Relaxed structures: Pbcn W2C(111) on Pnma Sr3SiO(010)

2 cells of W2C(111) on 2 of Sr3SiO(010), with [10-1] along [001]; the film is strained by +4.2% and −0.9% in the plane and −1.1% along its normal. The learned potential PET-MAD placed the film on the substrate, for up to three pairs of terminations. DFT then relaxed up to 6 Å on each side of the interface, with the rest of the substrate held and the rest of the film rigid, and the same atoms of each slab alone.

The interface (32 C, 20 O, 20 Si, 60 Sr and 64 W atoms), relaxed in r2SCAN+rVV10:
196
Lattice="0 7.1204 0 -14.2144 0 0 0 0 51.2" pbc="T T F"
O -10.587 3.911 6.819
O -3.479 3.911 6.819
Sr -8.723 5.003 7.019
Sr -1.615 5.003 7.019
Sr -12.187 5.37 7.071
Sr -5.08 5.37 7.071
Sr -10.744 2.804 8.859
Sr -3.637 2.804 8.859
Sr -7.201 0.597 9.131
Sr -0.094 0.597 9.131
Si -13.99 3.663 9.195
Si -6.883 3.663 9.195
Si -10.383 6.901 9.163
Si -3.275 6.901 9.163
Sr -8.697 5.107 11.287
Sr -1.59 5.107 11.287
Sr -12.223 5.497 11.274
Sr -5.116 5.497 11.274
O -14.195 0.048 11.603
O -7.088 0.048 11.603
O -10.647 3.507 11.67
O -3.54 3.507 11.67
Sr -9.095 1.578 11.947
Sr -1.988 1.578 11.947
Sr -12.614 1.992 11.951
Sr -5.507 1.992 11.951
Si -10.778 0.025 14.146
Si -3.671 0.025 14.146
Si -7.224 3.535 14.146
Si -0.117 3.535 14.146
Sr -10.617 3.958 14.146
Sr -3.509 3.958 14.146
Sr -14.17 6.723 14.146
Sr -7.063 6.723 14.146
Sr -9.061 1.602 16.37
Sr -1.954 1.602 16.37
Sr -12.614 1.958 16.37
Sr -5.507 1.958 16.37
O -7.107 0 16.66
O 0 0 16.66
O -10.661 3.56 16.66
O -3.554 3.56 16.66
Sr -8.707 5.162 16.95
Sr -1.6 5.162 16.95
Sr -12.261 5.519 16.95
Sr -5.154 5.519 16.95
Sr -7.152 0.398 19.174
Sr -0.044 0.398 19.174
Sr -10.705 3.163 19.174
Sr -3.598 3.163 19.174
Si -14.098 3.585 19.174
Si -6.99 3.585 19.174
Si -10.544 7.096 19.174
Si -3.437 7.096 19.174
Sr -8.707 5.162 21.399
Sr -1.6 5.162 21.399
Sr -12.261 5.519 21.399
Sr -5.154 5.519 21.399
O -7.107 0 21.689
O 0 0 21.689
O -10.661 3.56 21.689
O -3.554 3.56 21.689
Sr -9.061 1.602 21.979
Sr -1.954 1.602 21.979
Sr -12.614 1.958 21.979
Sr -5.507 1.958 21.979
Si -10.778 0.025 24.203
Si -3.671 0.025 24.203
Si -7.224 3.535 24.203
Si -0.117 3.535 24.203
Sr -10.617 3.958 24.203
Sr -3.509 3.958 24.203
Sr -14.17 6.723 24.203
Sr -7.063 6.723 24.203
Sr -12.462 1.796 26.338
Sr -1.833 1.775 26.333
Sr -5.459 1.898 26.643
O -7.099 7.106 26.574
Sr -8.86 1.719 26.733
O -10.665 3.584 26.666
O -0.067 7.112 26.674
O -3.559 3.561 26.773
Sr -12.433 5.402 26.805
Sr -1.847 5.34 26.958
Sr -8.801 5.368 27.001
Sr -5.334 5.503 27.303
Si -14.19 3.396 28.563
Si -10.883 0.016 28.963
Sr -11.063 3.315 29.089
Sr -0.062 0.367 29.157
Si -7.017 3.613 29.156
Sr -3.094 3.004 29.424
Si -3.408 6.97 29.489
Sr -9.085 5.168 30.946
Sr -6.753 1.203 31.086
O -11.248 3.98 31.444
Sr -14.006 4.439 31.367
O -2.223 3.679 31.633
Sr -4.565 4.972 31.718
Sr -11.505 1.355 31.856
W -4.131 0.849 33.396
W -2.187 3.22 33.418
W -11.275 4.309 33.373
C -2.009 1.143 33.491
C -12.875 2.928 33.522
C -9.12 4.702 33.52
C -5.688 6.563 33.452
W -9.166 6.805 33.757
W -1.86 6.249 34.047
W -8.956 2.668 34.067
W -0.036 1.48 34.242
C -6.856 2.913 34.189
C -3.375 4.652 34.241
W -7.055 5.05 34.226
C -13.981 6.465 34.175
C -10.506 1.1 34.288
W -6.827 0.83 34.62
W -13.974 4.361 34.637
W -4.829 3.081 34.736
W -11.973 6.619 34.777
W -11.658 2.481 35.31
W -4.532 6.051 35.29
W -2.66 1.247 35.642
W -9.734 4.859 35.634
W -2.363 4.261 36.138
W -9.472 0.693 36.186
W -7.506 3.023 36.385
W -0.389 6.595 36.369
C -7.351 0.917 36.598
C -3.827 2.73 36.567
C -0.252 4.485 36.608
C -10.945 6.291 36.583
W -0.14 2.356 36.82
W -7.226 5.914 36.809
W -5.27 1.231 37.13
W -12.372 4.802 37.126
C -12.28 2.683 37.328
C -5.157 6.224 37.313
C -1.598 0.861 37.391
C -8.698 4.43 37.393
W -12.147 0.579 37.57
W -5.037 4.12 37.571
W -10.209 2.945 37.838
W -3.107 6.49 37.833
W -2.776 2.306 38.352
W -9.884 5.856 38.364
W -7.956 1.055 38.591
W -0.849 4.616 38.591
W -0.537 0.462 39.135
W -7.644 4.022 39.135
W -12.797 2.792 39.352
W -5.69 6.353 39.352
C -12.648 0.68 39.57
C -9.135 2.496 39.583
C -5.541 4.24 39.57
C -2.028 6.057 39.583
W -5.422 2.125 39.805
W -12.529 5.685 39.805
W -10.581 1.014 40.174
W -3.474 4.574 40.174
C -6.896 0.646 40.319
C -14.003 4.206 40.319
C -3.377 2.449 40.387
C -10.484 6.009 40.387
W -3.209 0.342 40.62
W -10.316 3.902 40.62
W -1.281 2.67 40.767
W -8.388 6.23 40.767
W -8.044 2.064 41.34
W -0.936 5.624 41.34
W -13.239 0.827 41.546
W -6.132 4.387 41.546
W -5.774 0.228 42.053
W -12.881 3.788 42.053
W -3.792 2.668 42.443
W -10.899 6.229 42.443
C -0.2 2.251 42.512
C -7.307 5.811 42.512
C -3.713 0.532 42.737
C -10.82 4.093 42.737
W -10.662 1.901 42.843
W -3.555 5.461 42.843
W -1.629 0.689 42.977
W -8.737 4.249 42.977
W -8.506 0.175 43.321
W -1.399 3.735 43.321
C -12.106 0.433 43.496
C -8.639 2.234 43.542
C -4.999 3.993 43.496
C -1.532 5.794 43.542
W -6.526 2.507 43.6
W -13.633 6.067 43.6
W -13.274 1.934 44.125
W -6.167 5.495 44.125
W -4.933 0.605 44.403
W -12.04 4.165 44.403

The strained slab of Pbcn W2C(111) alone (32 C and 64 W atoms), relaxed in r2SCAN+rVV10:
96
Lattice="0 7.1204 0 -14.2144 0 0 0 0 24" pbc="T T F"
C -1.981 1.121 6.498
C -9.089 4.681 6.498
W -4.135 0.77 6.608
C -12.813 2.943 6.609
W -11.242 4.33 6.608
C -5.706 6.503 6.61
W -2.104 3.211 6.798
W -9.212 6.771 6.798
W -8.931 2.675 7.145
W -1.824 6.236 7.145
C -10.498 1.104 7.285
W -14.158 1.483 7.322
C -6.835 2.915 7.282
C -3.391 4.664 7.285
W -7.051 5.043 7.322
C -13.942 6.475 7.282
W -6.83 0.826 7.681
W -13.937 4.386 7.681
W -4.817 3.097 7.862
W -11.924 6.657 7.862
W -11.594 2.49 8.37
W -4.487 6.05 8.37
W -2.568 1.333 8.694
W -9.675 4.893 8.694
W -9.443 0.677 9.24
W -2.336 4.237 9.24
W -7.513 3.018 9.461
W -0.406 6.579 9.461
C -7.325 0.92 9.674
C -3.823 2.728 9.66
C -0.217 4.48 9.674
C -10.931 6.288 9.66
W -0.097 2.361 9.901
W -7.204 5.921 9.901
W -5.248 1.232 10.235
W -12.356 4.793 10.235
C -12.252 2.677 10.396
C -5.145 6.237 10.396
C -1.573 0.881 10.476
C -8.68 4.441 10.476
W -12.118 0.579 10.66
W -5.011 4.139 10.66
W -10.195 2.954 10.925
W -3.088 6.514 10.925
W -2.768 2.311 11.444
W -9.875 5.871 11.444
W -7.935 1.063 11.675
W -0.828 4.623 11.675
W -0.515 0.469 12.218
W -7.622 4.029 12.218
W -12.775 2.8 12.435
W -5.668 6.36 12.435
C -12.626 0.687 12.653
C -9.114 2.504 12.666
C -5.519 4.248 12.653
C -2.007 6.064 12.666
W -5.4 2.132 12.888
W -12.508 5.692 12.888
W -10.56 1.022 13.258
W -3.453 4.582 13.258
C -6.874 0.653 13.403
C -13.981 4.213 13.403
C -3.356 2.456 13.471
C -10.463 6.016 13.471
W -3.188 0.35 13.703
W -10.295 3.91 13.703
W -1.26 2.677 13.851
W -8.367 6.237 13.851
W -8.022 2.072 14.424
W -0.915 5.632 14.424
W -13.217 0.835 14.629
W -6.11 4.395 14.629
W -5.752 0.236 15.136
W -12.86 3.796 15.136
W -3.771 2.676 15.527
W -10.878 6.236 15.527
C -0.178 2.258 15.595
C -7.286 5.819 15.595
C -3.691 0.54 15.82
C -10.798 4.1 15.82
W -10.64 1.909 15.926
W -3.533 5.469 15.926
W -1.608 0.697 16.06
W -8.715 4.257 16.06
W -8.485 0.182 16.404
W -1.377 3.742 16.404
C -12.084 0.44 16.579
C -8.618 2.241 16.625
C -4.977 4 16.579
C -1.51 5.802 16.625
W -6.504 2.514 16.684
W -13.611 6.074 16.684
W -13.253 1.942 17.208
W -6.146 5.502 17.208
W -4.911 0.612 17.487
W -12.018 4.173 17.487

The interface (32 C, 20 O, 20 Si, 60 Sr and 64 W atoms), relaxed in r2SCAN+rVV10:
196
Lattice="0 7.1204 0 -14.2144 0 0 0 0 51.2" pbc="T T F"
O -10.587 3.911 6.871
O -3.479 3.911 6.871
Sr -8.723 5.003 7.071
Sr -1.615 5.003 7.071
Sr -12.187 5.37 7.123
Sr -5.08 5.37 7.123
Sr -10.744 2.804 8.911
Sr -3.637 2.804 8.911
Sr -7.201 0.597 9.183
Sr -0.094 0.597 9.183
Si -13.99 3.663 9.247
Si -6.883 3.663 9.247
Si -10.383 6.901 9.215
Si -3.275 6.901 9.215
Sr -8.697 5.107 11.339
Sr -1.59 5.107 11.339
Sr -12.223 5.497 11.326
Sr -5.116 5.497 11.326
O -14.195 0.048 11.655
O -7.088 0.048 11.655
O -10.647 3.507 11.722
O -3.54 3.507 11.722
Sr -9.095 1.578 11.998
Sr -1.988 1.578 11.998
Sr -12.614 1.992 12.003
Sr -5.507 1.992 12.003
Si -10.778 0.025 14.198
Si -3.671 0.025 14.198
Si -7.224 3.535 14.198
Si -0.117 3.535 14.198
Sr -10.617 3.958 14.198
Sr -3.509 3.958 14.198
Sr -14.17 6.723 14.198
Sr -7.063 6.723 14.198
Sr -9.061 1.602 16.422
Sr -1.954 1.602 16.422
Sr -12.614 1.958 16.422
Sr -5.507 1.958 16.422
O -7.107 0 16.712
O 0 0 16.712
O -10.661 3.56 16.712
O -3.554 3.56 16.712
Sr -8.707 5.162 17.002
Sr -1.6 5.162 17.002
Sr -12.261 5.519 17.002
Sr -5.154 5.519 17.002
Sr -7.152 0.398 19.226
Sr -0.044 0.398 19.226
Sr -10.705 3.163 19.226
Sr -3.598 3.163 19.226
Si -14.098 3.585 19.226
Si -6.99 3.585 19.226
Si -10.544 7.096 19.226
Si -3.437 7.096 19.226
Sr -8.707 5.162 21.451
Sr -1.6 5.162 21.451
Sr -12.261 5.519 21.451
Sr -5.154 5.519 21.451
O -7.107 0 21.741
O 0 0 21.741
O -10.661 3.56 21.741
O -3.554 3.56 21.741
Sr -9.061 1.602 22.031
Sr -1.954 1.602 22.031
Sr -12.614 1.958 22.031
Sr -5.507 1.958 22.031
Si -10.778 0.025 24.255
Si -3.671 0.025 24.255
Si -7.224 3.535 24.255
Si -0.117 3.535 24.255
Sr -10.617 3.958 24.255
Sr -3.509 3.958 24.255
Sr -14.17 6.723 24.255
Sr -7.063 6.723 24.255
Sr -1.831 1.749 26.316
Sr -12.49 1.793 26.398
Sr -5.588 2.034 26.451
O -7.089 7.096 26.622
Sr -8.951 1.64 26.735
O -3.589 3.519 26.764
O -10.711 3.551 26.768
O -0.105 7.047 26.75
Sr -12.401 5.396 26.874
Sr -1.791 5.169 27.003
Sr -8.752 5.269 27.064
Sr -5.26 5.626 27.36
Si -0.086 3.263 28.654
Si -6.799 3.615 29.09
Si -10.792 7.086 29.132
Sr -0.077 0.253 29.195
Sr -11.263 3.334 29.251
Sr -3.586 2.571 29.505
Si -3.055 6.666 30.533
Sr -8.273 1.635 30.8
Sr -8.72 5.303 30.93
O -10.077 3.247 31.296
Sr -0.916 4.208 31.311
O -3.121 3.253 31.765
Sr -5.159 4.611 31.922
Sr -12.106 0.725 32.024
W -3.091 7.111 32.981
W -10.294 3.511 33.155
W -2.839 2.767 33.592
C -7.743 6.621 33.685
C -4.386 1.318 33.821
C -0.724 3.102 33.81
C -11.47 4.936 33.909
W -9.872 6.4 33.872
W -7.936 1.545 34.054
W -0.789 5.175 34.168
W -0.65 1.06 34.338
W -7.722 4.577 34.325
W -12.885 3.342 34.538
W -5.775 6.883 34.548
C -12.764 1.212 34.627
C -5.641 4.749 34.618
C -2.131 6.611 34.739
C -9.206 3.027 34.794
W -5.538 2.665 34.959
W -12.671 6.25 35.014
W -10.721 1.471 35.137
W -3.608 5.022 35.123
W -3.293 0.867 35.769
W -10.335 4.456 35.833
W -1.438 3.139 35.991
W -8.479 6.738 36.009
W -8.196 2.578 36.571
W -1.106 6.166 36.595
W -13.335 1.391 36.731
W -6.191 4.93 36.733
C -2.58 4.619 36.948
C -9.679 1.068 36.957
C -6.082 2.809 36.965
C -13.194 6.383 36.989
W -5.964 0.697 37.219
W -13.08 4.254 37.244
W -4.036 3.146 37.544
W -11.14 6.728 37.578
C -3.908 1.024 37.765
C -0.337 2.77 37.754
C -11.024 4.602 37.789
C -7.417 6.314 37.774
W -10.87 2.473 37.988
W -3.771 6.016 37.974
W -1.819 1.273 38.212
W -8.917 4.837 38.226
W -8.621 0.636 38.756
W -1.513 4.196 38.756
W -6.698 2.95 38.994
W -13.806 6.51 38.994
W -13.481 2.336 39.524
W -6.374 5.896 39.524
W -4.417 1.147 39.777
W -11.524 4.707 39.777
C -0.767 0.821 39.971
C -11.392 2.582 39.964
C -7.874 4.381 39.971
C -4.284 6.142 39.964
W -11.295 0.458 40.214
W -4.188 4.019 40.214
W -9.336 2.916 40.574
W -2.229 6.476 40.574
C -9.243 0.79 40.775
C -5.609 2.521 40.779
C -2.135 4.351 40.775
C -12.716 6.081 40.779
W -1.955 2.239 40.964
W -9.062 5.799 40.964
W -7.149 1.013 41.151
W -0.042 4.574 41.151
W -13.918 0.369 41.741
W -6.811 3.93 41.741
W -12.01 2.712 41.936
W -4.903 6.272 41.936
W -4.501 2.205 42.62
W -11.609 5.766 42.62
W -9.708 0.941 42.81
W -2.601 4.501 42.81
C -6.089 0.604 42.866
C -13.196 4.164 42.866
W -2.394 0.303 43.198
C -2.516 2.43 43.15
W -9.502 3.863 43.198
C -9.623 5.99 43.15
W -0.458 2.569 43.352
W -7.565 6.13 43.352
W -7.303 2.052 43.714
W -0.196 5.612 43.714
C -0.381 0.537 43.933
W -12.491 0.888 43.911
C -10.857 2.293 43.906
C -7.488 4.097 43.933
W -5.383 4.449 43.911
C -3.75 5.853 43.906
W -5.046 0.17 44.461
W -12.153 3.73 44.461

The strained slab of Pbcn W2C(111) alone (32 C and 64 W atoms), relaxed in r2SCAN+rVV10:
96
Lattice="0 7.1204 0 -14.2144 0 0 0 0 25.6" pbc="T T F"
W -10.312 3.508 7.196
W -3.205 7.068 7.196
C -4.515 1.355 7.722
W -2.874 2.818 7.734
C -0.762 3.108 7.69
C -11.622 4.915 7.722
W -9.981 6.379 7.734
C -7.869 6.668 7.69
W -8.064 1.602 7.942
W -0.957 5.162 7.943
W -0.674 1.059 8.265
W -7.781 4.619 8.265
C -12.823 1.221 8.487
W -13.007 3.356 8.52
C -5.716 4.782 8.487
W -5.899 6.916 8.52
C -9.265 3.084 8.775
C -2.158 6.644 8.775
W -5.624 2.714 8.893
W -12.731 6.274 8.893
W -10.808 1.471 9.027
W -3.7 5.031 9.027
W -3.351 0.961 9.71
W -10.459 4.521 9.71
W -1.492 3.187 9.915
W -8.599 6.747 9.916
W -8.254 2.57 10.492
W -1.146 6.13 10.492
W -13.446 1.379 10.661
W -6.339 4.939 10.661
C -9.783 1.081 10.872
C -6.151 2.822 10.89
C -2.676 4.641 10.872
C -13.259 6.382 10.89
W -6.048 0.696 11.135
W -13.155 4.256 11.135
W -4.114 3.167 11.477
W -11.222 6.728 11.477
C -3.996 1.043 11.7
C -0.411 2.779 11.695
C -11.103 4.603 11.7
C -7.518 6.34 11.695
W -10.968 2.477 11.907
W -3.861 6.037 11.907
W -1.896 1.282 12.154
W -9.004 4.842 12.154
W -8.702 0.654 12.68
W -1.594 4.214 12.68
W -6.779 2.969 12.917
W -13.887 6.529 12.917
W -13.562 2.354 13.448
W -6.455 5.915 13.448
W -4.498 1.165 13.701
W -11.605 4.726 13.701
C -0.848 0.84 13.895
C -11.473 2.6 13.888
C -7.955 4.4 13.895
C -4.365 6.16 13.888
W -11.376 0.477 14.138
W -4.269 4.037 14.138
W -9.418 2.934 14.498
W -2.31 6.495 14.498
C -9.324 0.809 14.699
C -5.69 2.539 14.703
C -2.216 4.369 14.699
C -12.797 6.099 14.703
W -2.036 2.257 14.888
W -9.143 5.818 14.888
W -7.23 1.032 15.075
W -0.123 4.592 15.075
W -13.999 0.388 15.665
W -6.892 3.948 15.665
W -12.091 2.73 15.859
W -4.984 6.29 15.859
W -4.582 2.224 16.543
W -11.69 5.784 16.543
W -9.789 0.96 16.734
W -2.682 4.52 16.734
C -6.17 0.622 16.79
C -13.277 4.183 16.79
W -2.475 0.321 17.121
C -2.597 2.449 17.074
W -9.583 3.881 17.121
C -9.704 6.009 17.074
W -0.539 2.588 17.275
W -7.646 6.148 17.275
W -7.384 2.071 17.638
W -0.277 5.631 17.638
W -12.572 0.907 17.835
C -10.938 2.312 17.83
W -5.464 4.467 17.835
C -3.831 5.872 17.83
C -0.462 0.556 17.856
C -7.569 4.116 17.856
W -5.127 0.188 18.385
W -12.234 3.749 18.385
